Relaxed crystal structures

KGeI3 (P21/m), relaxed in r2SCAN+rVV10:
{"group": "P2_1/m", "cell": {"a": 6.396, "b": 8.124, "c": 7.965, "beta": 107.84}, "sites": [["K", "2e", 0.1913, 0.25, 0.311], ["Ge", "2e", 0.4734, 0.25, 0.9217], ["I", "2e", 0.87, 0.25, 0.8686], ["I", "4f", 0.3163, 0.5086, 0.6911]]}

K2PtI6 (P4/mnc), relaxed in r2SCAN+rVV10:
{"group": "P4/mnc", "cell": {"a": 7.513, "c": 11.797}, "sites": [["Pt", "2a", 0, 0, 0], ["K", "4d", 0, 0.5, 0.25], ["I", "4e", 0, 0, 0.228], ["I", "8h", 0.3006, 0.196, 0]]}

K2NiI6 (Fm-3m), relaxed in r2SCAN+rVV10:
{"group": "Fm-3m", "cell": {"a": 10.871}, "sites": [["Ni", "4a", 0, 0, 0], ["K", "8c", 0.25, 0.25, 0.25], ["I", "24e", 0.2415, 0, 0]]}

KPb2I5 (I4/mcm), relaxed in r2SCAN+rVV10:
{"group": "I4/mcm", "cell": {"a": 8.899, "c": 15.313}, "sites": [["K", "4a", 0, 0, 0.25], ["Pb", "8h", 0.1622, 0.6622, 0], ["I", "4c", 0, 0, 0], ["I", "16l", 0.1562, 0.6562, 0.3596]]}

KRuI3 (P63/mmc), relaxed in r2SCAN+rVV10:
{"group": "P6_3/mmc", "cell": {"a": 7.682, "c": 6.748}, "sites": [["Ru", "2a", 0, 0, 0], ["K", "2d", "1/3", "2/3", 0.75], ["I", "6h", 0.1594, 0.3188, 0.25]]}

KGe2I5 (I4/mcm), relaxed in r2SCAN+rVV10:
{"group": "I4/mcm", "cell": {"a": 8.76, "c": 15.208}, "sites": [["K", "4a", 0, 0, 0.25], ["Ge", "8h", 0.2043, 0.7043, 0], ["I", "4c", 0, 0, 0], ["I", "16l", 0.1566, 0.6566, 0.3621]]}

KSn2I5 (Ima2), relaxed in r2SCAN+rVV10:
{"group": "Ima2", "cell": {"a": 15.431, "b": 8.865, "c": 8.873}, "sites": [["K", "4a", 0, 0, 0], ["Sn", "4b", 0.25, 0.6684, 0.1909], ["Sn", "4b", 0.25, 0.3166, 0.8479], ["I", "4b", 0.25, -0.0001, -0.006], ["I", "8c", 0.3897, 0.844, 0.3401], ["I", "8c", 0.389, 0.1639, 0.6586]]}
